Relaxed structures: P-4m2 Ga2AsP(100) [zincblende (110)] on P-3m1 SrMg2As2(0001)

4 cells of Ga2AsP(100) on 5 of SrMg2As2(0001), with [010] along [1-100]; the film is strained by −1.1% and −2.6% in the plane and +0.9% along its normal. The learned potential PET-MAD placed the film on the substrate, for up to three pairs of terminations. DFT then relaxed up to 6 Å on each side of the interface, with the rest of the substrate held and the rest of the film rigid, and the same atoms of each slab alone.

The interface (54 As, 48 Ga, 30 Mg, 24 P and 15 Sr atoms), relaxed in r2SCAN+rVV10:
171
Lattice="0 7.6245 0 -11.0049 -3.8122 0 0 0 57.6" pbc="T T F"
Mg -8.808 -2.538 6.668
Mg -6.607 1.274 6.668
Mg -2.205 1.274 6.668
Mg -4.406 5.087 6.668
Mg -0.004 5.087 6.668
As -6.606 -1.269 7.254
As -8.807 2.544 7.254
As -4.405 2.544 7.254
As -0.003 2.544 7.254
As -2.204 6.356 7.254
Sr -11.004 -3.808 9.265
Sr -8.803 0.004 9.265
Sr -4.401 0.004 9.265
Sr -6.602 3.816 9.265
Sr -2.2 3.816 9.265
As -8.804 -2.542 11.184
As -6.603 1.271 11.184
As -2.201 1.271 11.184
As -4.402 5.083 11.184
As 0 5.083 11.184
Mg -6.603 -1.271 11.99
Mg -8.804 2.542 11.99
Mg -4.402 2.542 11.99
Mg 0 2.542 11.99
Mg -2.201 6.354 11.99
Mg -8.804 -2.542 13.889
Mg -6.603 1.271 13.889
Mg -2.201 1.271 13.889
Mg -4.402 5.083 13.889
Mg 0 5.083 13.889
As -6.603 -1.271 14.695
As -8.804 2.542 14.695
As -4.402 2.542 14.695
As 0 2.542 14.695
As -2.201 6.354 14.695
Sr -8.804 0 16.634
Sr -4.402 0 16.634
Sr 0 0 16.634
Sr -6.603 3.812 16.634
Sr -2.201 3.812 16.634
As -8.804 -2.542 18.572
As -6.603 1.271 18.572
As -2.201 1.271 18.572
As -4.402 5.083 18.572
As 0 5.083 18.572
Mg -6.603 -1.271 19.379
Mg -8.804 2.542 19.379
Mg -4.402 2.542 19.379
Mg 0 2.542 19.379
Mg -2.201 6.354 19.379
Mg -8.804 -2.542 21.278
Mg -6.603 1.271 21.278
Mg -2.201 1.271 21.278
Mg -4.402 5.083 21.278
Mg 0 5.083 21.278
As -6.594 -1.259 22.079
As -8.795 2.521 22.08
As -4.404 2.54 22.099
As 0 2.556 22.069
As -2.216 6.341 22.083
Sr -8.797 0.002 23.991
Sr -6.582 3.832 24
Sr -2.181 3.83 24.013
Sr -0.015 7.576 23.961
Sr -4.428 -0.002 24.086
As -8.842 -2.571 25.558
As -2.092 1.258 25.711
As -4.667 5.135 26.091
As -0.078 5.1 26.27
As -6.431 1.239 26.431
Mg -10.935 -1.369 26.596
Mg -4.081 2.616 26.61
Mg -8.646 2.726 26.731
Mg -2.368 6.516 26.858
Mg -7.114 -1.282 26.965
P -9.191 -0.828 28.845
Ga -10.621 1.086 28.806
Ga -5.268 1.106 28.837
Ga -4.827 4.939 28.776
P -3.702 -0.685 28.978
P -3.765 2.922 29.036
P -9.278 2.971 29.09
Ga -10.4 -2.713 29.396
As -6.523 4.923 30.729
As -1.089 4.888 30.801
As -6.612 1.04 30.864
Ga -8.062 -0.866 30.96
Ga -2.547 -0.821 30.97
As -1.111 1.103 31.01
Ga -7.952 3.01 30.999
Ga -2.559 3.006 31
Ga -10.713 1.091 32.832
Ga -5.227 4.906 32.823
Ga -10.653 -2.735 32.939
P -9.345 -0.815 32.917
P -3.838 -0.836 32.923
Ga -5.197 1.064 32.86
P -9.318 2.982 32.914
P -3.871 2.995 32.93
Ga -8.03 -0.818 34.866
Ga -2.527 -0.818 34.866
As -6.582 1.085 34.867
As -1.08 1.085 34.867
Ga -8.03 2.994 34.866
Ga -2.527 2.994 34.866
As -6.582 4.897 34.867
As -1.08 4.897 34.867
Ga -10.69 -2.749 36.841
P -9.334 -0.839 36.84
P -3.832 -0.839 36.84
Ga -10.69 1.063 36.841
Ga -5.188 1.063 36.841
P -9.334 2.973 36.84
P -3.832 2.973 36.84
Ga -5.188 4.875 36.841
Ga -8.03 -0.818 38.815
Ga -2.527 -0.818 38.815
As -6.582 1.085 38.815
As -1.08 1.085 38.815
Ga -8.03 2.994 38.815
Ga -2.527 2.994 38.815
As -6.582 4.897 38.815
As -1.08 4.897 38.815
Ga -10.69 -2.749 40.79
P -9.334 -0.839 40.789
P -3.832 -0.839 40.789
Ga -10.69 1.063 40.79
Ga -5.188 1.063 40.79
P -9.334 2.973 40.789
P -3.832 2.973 40.789
Ga -5.188 4.875 40.79
Ga -8.03 -0.818 42.764
Ga -2.527 -0.818 42.764
As -6.582 1.085 42.764
As -1.08 1.085 42.764
Ga -8.03 2.994 42.764
Ga -2.527 2.994 42.764
As -6.582 4.897 42.764
As -1.08 4.897 42.764
Ga -10.69 -2.749 44.739
P -9.334 -0.839 44.737
P -3.832 -0.839 44.737
Ga -10.69 1.063 44.739
Ga -5.188 1.063 44.739
P -9.334 2.973 44.737
P -3.832 2.973 44.737
Ga -5.188 4.875 44.739
Ga -8.006 -0.84 46.678
Ga -2.503 -0.84 46.678
As -6.546 1.067 46.744
As -1.044 1.067 46.744
Ga -8.006 2.972 46.678
Ga -2.503 2.972 46.678
As -6.546 4.879 46.744
As -1.044 4.879 46.744
P -9.331 -0.843 48.639
P -3.828 -0.843 48.639
P -9.331 2.97 48.639
P -3.828 2.97 48.639
Ga -10.693 -2.749 48.804
Ga -10.693 1.063 48.804
Ga -5.19 1.063 48.804
Ga -5.19 4.875 48.804
Ga -7.605 -0.841 50.197
Ga -7.605 2.971 50.197
Ga -2.103 2.971 50.197
Ga -2.103 6.784 50.197
As -6.402 1.066 50.954
As -0.899 1.066 50.954
As -6.402 4.878 50.954
As -0.899 4.878 50.954

The strained slab of P-4m2 Ga2AsP(100) [zincblende (110)] alone (24 As, 48 Ga and 24 P atoms), relaxed in r2SCAN+rVV10:
96
Lattice="0 7.6245 0 -11.0049 -3.8122 0 0 0 35.84" pbc="T T F"
P -9.144 -0.831 6.815
P -3.641 -0.831 6.815
P -9.144 2.981 6.815
P -3.641 2.981 6.815
Ga -10.305 -2.737 7.38
Ga -10.305 1.075 7.38
Ga -4.802 1.075 7.38
Ga -4.802 4.888 7.38
Ga -8.047 -0.83 8.918
Ga -2.544 -0.83 8.918
Ga -8.047 2.982 8.918
Ga -2.544 2.982 8.918
As -6.585 1.076 8.976
As -1.082 1.076 8.976
As -6.585 4.888 8.976
As -1.082 4.888 8.976
P -9.312 -0.831 10.94
P -3.81 -0.831 10.94
P -9.312 2.981 10.94
P -3.81 2.981 10.94
Ga -10.673 -2.738 10.96
Ga -10.673 1.075 10.96
Ga -5.171 1.075 10.96
Ga -5.171 4.887 10.96
Ga -8.022 -0.826 12.924
Ga -2.52 -0.826 12.924
As -6.575 1.078 12.924
As -1.072 1.078 12.924
Ga -8.022 2.986 12.924
Ga -2.52 2.986 12.924
As -6.575 4.89 12.924
As -1.072 4.89 12.924
Ga -10.682 -2.757 14.899
P -9.326 -0.847 14.898
P -3.824 -0.847 14.898
Ga -10.682 1.056 14.899
Ga -5.18 1.056 14.899
P -9.326 2.966 14.898
P -3.824 2.966 14.898
Ga -5.18 4.868 14.899
Ga -8.022 -0.826 16.873
Ga -2.52 -0.826 16.873
As -6.575 1.078 16.873
As -1.072 1.078 16.873
Ga -8.022 2.986 16.873
Ga -2.52 2.986 16.873
As -6.575 4.89 16.873
As -1.072 4.89 16.873
Ga -10.682 -2.757 18.848
P -9.326 -0.847 18.846
P -3.824 -0.847 18.846
Ga -10.682 1.056 18.848
Ga -5.18 1.056 18.848
P -9.326 2.966 18.846
P -3.824 2.966 18.846
Ga -5.18 4.868 18.848
Ga -8.022 -0.826 20.822
Ga -2.52 -0.826 20.822
As -6.575 1.078 20.822
As -1.072 1.078 20.822
Ga -8.022 2.986 20.822
Ga -2.52 2.986 20.822
As -6.575 4.89 20.822
As -1.072 4.89 20.822
Ga -10.682 -2.757 22.797
P -9.326 -0.847 22.795
P -3.824 -0.847 22.795
Ga -10.682 1.056 22.797
Ga -5.18 1.056 22.797
P -9.326 2.966 22.795
P -3.824 2.966 22.795
Ga -5.18 4.868 22.797
Ga -7.998 -0.848 24.736
Ga -2.496 -0.848 24.736
Ga -7.998 2.965 24.736
Ga -2.496 2.965 24.736
As -6.538 1.059 24.801
As -1.036 1.059 24.801
As -6.538 4.871 24.801
As -1.036 4.871 24.801
P -9.323 -0.85 26.697
P -3.821 -0.85 26.697
P -9.323 2.962 26.697
P -3.821 2.962 26.697
Ga -10.685 -2.757 26.862
Ga -10.685 1.055 26.862
Ga -5.183 1.056 26.862
Ga -5.183 4.868 26.862
Ga -7.598 -0.848 28.255
Ga -7.598 2.964 28.255
Ga -2.095 2.964 28.255
Ga -2.095 6.776 28.255
As -6.394 1.059 29.012
As -0.891 1.059 29.012
As -6.394 4.871 29.012
As -0.891 4.871 29.012

The interface (54 As, 48 Ga, 30 Mg, 24 P and 15 Sr atoms), relaxed in r2SCAN+rVV10:
171
Lattice="0 7.6245 0 -11.0049 -3.8122 0 0 0 57.6" pbc="T T F"
Mg -8.808 -2.538 6.598
Mg -6.607 1.274 6.598
Mg -2.205 1.274 6.598
Mg -4.406 5.087 6.598
Mg -0.004 5.087 6.598
As -6.606 -1.269 7.184
As -8.807 2.544 7.184
As -4.405 2.544 7.184
As -0.003 2.544 7.184
As -2.204 6.356 7.184
Sr -11.004 -3.808 9.196
Sr -8.803 0.004 9.196
Sr -4.401 0.004 9.196
Sr -6.602 3.816 9.196
Sr -2.2 3.816 9.196
As -8.804 -2.542 11.114
As -6.603 1.271 11.114
As -2.201 1.271 11.114
As -4.402 5.083 11.114
As 0 5.083 11.114
Mg -6.603 -1.271 11.921
Mg -8.804 2.542 11.921
Mg -4.402 2.542 11.921
Mg 0 2.542 11.921
Mg -2.201 6.354 11.921
Mg -8.804 -2.542 13.82
Mg -6.603 1.271 13.82
Mg -2.201 1.271 13.82
Mg -4.402 5.083 13.82
Mg 0 5.083 13.82
As -6.603 -1.271 14.626
As -8.804 2.542 14.626
As -4.402 2.542 14.626
As 0 2.542 14.626
As -2.201 6.354 14.626
Sr -8.804 0 16.565
Sr -4.402 0 16.565
Sr 0 0 16.565
Sr -6.603 3.812 16.565
Sr -2.201 3.812 16.565
As -8.804 -2.542 18.503
As -6.603 1.271 18.503
As -2.201 1.271 18.503
As -4.402 5.083 18.503
As 0 5.083 18.503
Mg -6.603 -1.271 19.31
Mg -8.804 2.542 19.31
Mg -4.402 2.542 19.31
Mg 0 2.542 19.31
Mg -2.201 6.354 19.31
Mg -8.804 -2.542 21.208
Mg -6.603 1.271 21.208
Mg -2.201 1.271 21.208
Mg -4.402 5.083 21.208
Mg 0 5.083 21.208
As -6.607 -1.25 22.012
As -8.809 2.517 22.031
As -4.403 2.533 22.008
As 0.001 2.55 22.021
As -2.195 6.349 22.005
Sr -8.825 -0.016 23.949
Sr -4.36 0.016 23.945
Sr -6.599 3.82 23.876
Sr -2.197 3.824 23.964
Sr -0.033 7.604 23.956
As -8.787 -2.568 25.595
As -4.487 5.095 25.642
As -2.131 1.253 25.829
As -0.171 5.089 26.33
As -6.534 1.244 26.509
Mg -10.922 -1.385 26.614
Mg -6.671 -1.403 26.569
Mg -4.186 2.679 26.564
Mg -8.785 2.694 26.723
Mg -2.501 6.427 26.773
As -9.448 -0.794 28.921
As -4.063 -0.773 28.951
Ga -10.94 1.116 28.987
Ga -5.653 1.106 28.965
As -4.074 2.946 29.102
As -9.539 3.053 29.137
Ga -10.763 -2.634 29.631
Ga -5.243 4.908 29.611
Ga -2.795 -0.832 31.034
P -6.901 1.047 31.027
P -1.383 4.913 30.97
Ga -8.314 -0.81 31.095
Ga -8.226 2.958 31.134
Ga -2.745 3.019 31.106
P -1.44 1.089 31.187
P -6.934 4.915 31.188
Ga -5.617 1.072 33.042
Ga -0.149 4.909 33.023
As -9.682 -0.803 33.085
As -4.133 -0.816 33.066
Ga -0.087 1.075 33.127
As -9.654 2.973 33.088
As -4.157 2.989 33.077
Ga -5.586 4.91 33.128
Ga -8.269 -0.814 35.058
Ga -2.767 -0.814 35.058
P -6.913 1.089 35.056
P -1.411 1.089 35.056
Ga -8.269 2.999 35.058
Ga -2.767 2.999 35.058
P -6.913 4.901 35.056
P -1.411 4.901 35.056
As -9.664 -0.836 37.032
As -4.162 -0.836 37.032
Ga -5.609 1.068 37.032
Ga -0.107 1.068 37.032
As -9.664 2.977 37.032
As -4.162 2.977 37.032
Ga -5.609 4.88 37.032
Ga -0.107 4.88 37.032
Ga -8.269 -0.814 39.007
Ga -2.767 -0.814 39.007
P -6.913 1.089 39.005
P -1.411 1.089 39.005
Ga -8.269 2.999 39.007
Ga -2.767 2.999 39.007
P -6.913 4.901 39.005
P -1.411 4.901 39.005
As -9.664 -0.836 40.981
As -4.162 -0.836 40.981
Ga -5.609 1.068 40.98
Ga -0.107 1.068 40.98
As -9.664 2.977 40.981
As -4.162 2.977 40.981
Ga -5.609 4.88 40.98
Ga -0.107 4.88 40.98
Ga -8.269 -0.814 42.956
Ga -2.767 -0.814 42.956
P -6.913 1.089 42.954
P -1.411 1.089 42.954
Ga -8.269 2.999 42.956
Ga -2.767 2.999 42.956
P -6.913 4.901 42.954
P -1.411 4.901 42.954
As -9.664 -0.836 44.93
As -4.162 -0.836 44.93
Ga -5.609 1.068 44.929
Ga -0.107 1.068 44.929
As -9.664 2.977 44.93
As -4.162 2.977 44.93
Ga -5.609 4.88 44.929
Ga -0.107 4.88 44.929
Ga -8.259 -0.827 46.891
Ga -2.757 -0.827 46.891
P -6.896 1.078 46.908
P -1.393 1.078 46.908
Ga -8.259 2.985 46.891
Ga -2.757 2.985 46.891
P -6.896 4.89 46.908
P -1.393 4.89 46.908
As -9.672 -0.826 48.87
As -4.169 -0.826 48.87
Ga -5.622 1.081 48.93
Ga -0.12 1.081 48.93
As -9.672 2.986 48.87
As -4.169 2.986 48.87
Ga -5.622 4.893 48.93
Ga -0.12 4.893 48.93
Ga -7.897 -0.828 50.468
Ga -2.394 -0.828 50.468
Ga -7.897 2.985 50.468
Ga -2.394 2.985 50.468
P -6.736 1.079 51.025
P -1.234 1.079 51.025
P -6.736 4.891 51.025
P -1.234 4.891 51.025

The strained slab of P-4m2 Ga2AsP(100) [zincblende (110)] alone (24 As, 48 Ga and 24 P atoms), relaxed in r2SCAN+rVV10:
96
Lattice="0 7.6245 0 -11.0049 -3.8122 0 0 0 35.84" pbc="T T F"
As -9.483 -0.825 6.818
As -3.98 -0.825 6.817
As -9.482 2.988 6.817
As -3.98 2.987 6.817
Ga -10.684 -2.731 7.586
Ga -10.684 1.082 7.586
Ga -5.181 1.082 7.586
Ga -5.181 4.894 7.586
Ga -8.276 -0.823 8.972
Ga -2.774 -0.824 8.971
Ga -8.277 2.989 8.972
Ga -2.774 2.989 8.972
P -6.911 1.083 9.133
P -1.408 1.083 9.133
P -6.911 4.895 9.133
P -1.408 4.895 9.133
As -9.629 -0.824 11.03
As -4.127 -0.824 11.03
As -9.629 2.988 11.03
As -4.127 2.988 11.03
Ga -5.591 1.082 11.102
Ga -0.089 1.082 11.102
Ga -5.591 4.894 11.102
Ga -0.088 4.894 11.102
Ga -8.266 -0.818 13.044
Ga -2.764 -0.818 13.044
P -6.91 1.084 13.043
P -1.408 1.084 13.043
Ga -8.266 2.994 13.044
Ga -2.764 2.994 13.044
P -6.91 4.896 13.043
P -1.408 4.896 13.043
As -9.661 -0.84 15.019
As -4.159 -0.84 15.019
Ga -5.606 1.063 15.018
Ga -0.104 1.063 15.018
As -9.661 2.972 15.019
As -4.159 2.972 15.019
Ga -5.606 4.875 15.018
Ga -0.104 4.875 15.018
Ga -8.266 -0.818 16.993
Ga -2.764 -0.818 16.993
P -6.91 1.084 16.992
P -1.408 1.084 16.992
Ga -8.266 2.994 16.993
Ga -2.764 2.994 16.993
P -6.91 4.896 16.992
P -1.408 4.896 16.992
As -9.661 -0.84 18.968
As -4.159 -0.84 18.968
Ga -5.606 1.063 18.967
Ga -0.104 1.063 18.967
As -9.661 2.972 18.968
As -4.159 2.972 18.968
Ga -5.606 4.875 18.967
Ga -0.104 4.875 18.967
Ga -8.266 -0.818 20.942
Ga -2.764 -0.818 20.942
P -6.91 1.084 20.941
P -1.408 1.084 20.941
Ga -8.266 2.994 20.942
Ga -2.764 2.994 20.942
P -6.91 4.896 20.941
P -1.408 4.896 20.941
As -9.661 -0.84 22.916
As -4.159 -0.84 22.916
Ga -5.606 1.063 22.916
Ga -0.104 1.063 22.916
As -9.661 2.972 22.916
As -4.159 2.972 22.916
Ga -5.606 4.875 22.916
Ga -0.104 4.875 22.916
Ga -8.256 -0.832 24.877
Ga -2.753 -0.832 24.877
P -6.893 1.074 24.895
P -1.39 1.074 24.895
Ga -8.256 2.98 24.877
Ga -2.753 2.98 24.877
P -6.893 4.886 24.895
P -1.39 4.886 24.895
As -9.668 -0.831 26.857
As -4.166 -0.831 26.857
Ga -5.619 1.076 26.917
Ga -0.116 1.076 26.917
As -9.668 2.982 26.857
As -4.166 2.982 26.857
Ga -5.619 4.888 26.917
Ga -0.116 4.888 26.917
Ga -7.894 -0.832 28.455
Ga -7.894 2.98 28.455
Ga -2.391 2.98 28.455
Ga -2.391 6.792 28.455
P -6.733 1.074 29.012
P -1.23 1.074 29.012
P -6.733 4.886 29.012
P -1.23 4.886 29.012
